Relaxed structures from a DFT study of gaseous P(tBu)Cl2; name: (tert-butyl)dichlorophosphine

They can include metastable forms and fragments. An ion may have rearranged or come apart. Learned potentials proposed many of the starting structures.

The neutral form of P(tBu)Cl2 (4 C, 2 Cl, 9 H and 1 P atoms, singlet), relaxed in ωB97X-D3(BJ):
16
pbc="F F F"
P 1.622 0.26 0.948
C -1.178 0.636 0.488
C 0.082 -0.048 -0.04
C -0.086 -1.577 -0.046
C 0.418 0.441 -1.459
H -1.065 1.73 0.503
H -1.423 0.299 1.505
H -2.03 0.39 -0.168
H 0.833 -2.087 -0.38
H -0.349 -1.958 0.952
H -0.895 -1.854 -0.742
H -0.393 0.154 -2.147
H 0.525 1.535 -1.494
H 1.352 -0.01 -1.835
Cl 0.982 -0.223 2.842
Cl 1.606 2.312 1.073

The cation of P(tBu)Cl2 (4 C, 2 Cl, 9 H and 1 P atoms, charge +1, doublet), relaxed in ωB97X-D3(BJ):
16
pbc="F F F"
P 1.436 0.368 1.045
C -1.217 0.635 0.474
C 0.037 -0.063 -0.077
C -0.083 -1.593 -0.044
C 0.429 0.454 -1.469
H -1.118 1.73 0.478
H -1.479 0.286 1.484
H -2.051 0.375 -0.198
H 0.836 -2.089 -0.393
H -0.342 -1.97 0.956
H -0.897 -1.878 -0.729
H -0.381 0.185 -2.164
H 0.539 1.548 -1.492
H 1.355 -0.012 -1.838
Cl 1.149 -0.266 2.874
Cl 1.788 2.292 1.094

The anion of P(tBu)Cl2 (4 C, 2 Cl, 9 H and 1 P atoms, charge -1, doublet), relaxed in ωB97X-D3(BJ):
16
pbc="F F F"
P 1.104 0.767 1.47
C -1.379 0.418 0.153
C 0.096 0.01 0.05
C 0.222 -1.523 0.086
C 0.68 0.473 -1.296
H -1.478 1.514 0.104
H -1.81 0.07 1.104
H -1.961 -0.024 -0.678
H 1.28 -1.834 0.102
H -0.267 -1.957 0.967
H -0.244 -1.946 -0.824
H 0.179 -0.076 -2.116
H 0.544 1.55 -1.455
H 1.761 0.259 -1.354
Cl 0.239 -0.678 3.105
Cl 1.034 2.977 0.582

The neutral form of P(tBu)Cl (4 C, 1 Cl, 9 H and 1 P atoms, doublet), relaxed in ωB97X-D3(BJ):
15
pbc="F F F"
P 0.236 1.995 -0.445
C 1.233 -0.623 -0.395
C -0.036 0.189 -0.1
C -0.492 -0.03 1.35
C -1.159 -0.21 -1.075
H 1.574 -0.474 -1.432
H 1.029 -1.698 -0.254
H 2.054 -0.34 0.281
H -1.401 0.55 1.578
H -0.72 -1.098 1.512
H 0.291 0.265 2.064
H -0.861 -0.052 -2.124
H -2.08 0.367 -0.891
H -1.4 -1.278 -0.95
Cl 1.732 2.437 0.881

The cation of P(tBu)Cl (4 C, 1 Cl, 9 H and 1 P atoms, charge +1, singlet), relaxed in ωB97X-D3(BJ):
15
pbc="F F F"
P 0.672 1.572 -0.721
C 1.232 -0.521 -0.417
C -0.147 0.138 -0.047
C -0.514 0.031 1.426
C -1.258 -0.304 -1.007
H 1.92 0.109 -1.084
H 1.085 -1.397 -1.065
H 1.84 -0.712 0.477
H -1.407 0.637 1.637
H -0.753 -1.017 1.662
H 0.299 0.358 2.087
H -0.989 -0.151 -2.065
H -2.184 0.251 -0.801
H -1.458 -1.377 -0.861
Cl 1.663 2.384 0.779

The anion of P(tBu)Cl (4 C, 1 Cl, 9 H and 1 P atoms, charge -1, singlet), relaxed in ωB97X-D3(BJ):
15
pbc="F F F"
P 0.213 2.045 -0.48
C 1.215 -0.629 -0.4
C -0.037 0.209 -0.107
C -0.491 -0.043 1.338
C -1.16 -0.214 -1.067
H 1.52 -0.508 -1.452
H 1.035 -1.707 -0.203
H 2.056 -0.299 0.231
H -1.425 0.504 1.548
H -0.662 -1.124 1.525
H 0.271 0.314 2.049
H -0.863 -0.048 -2.117
H -2.079 0.369 -0.879
H -1.401 -1.287 -0.941
Cl 1.807 2.419 0.956
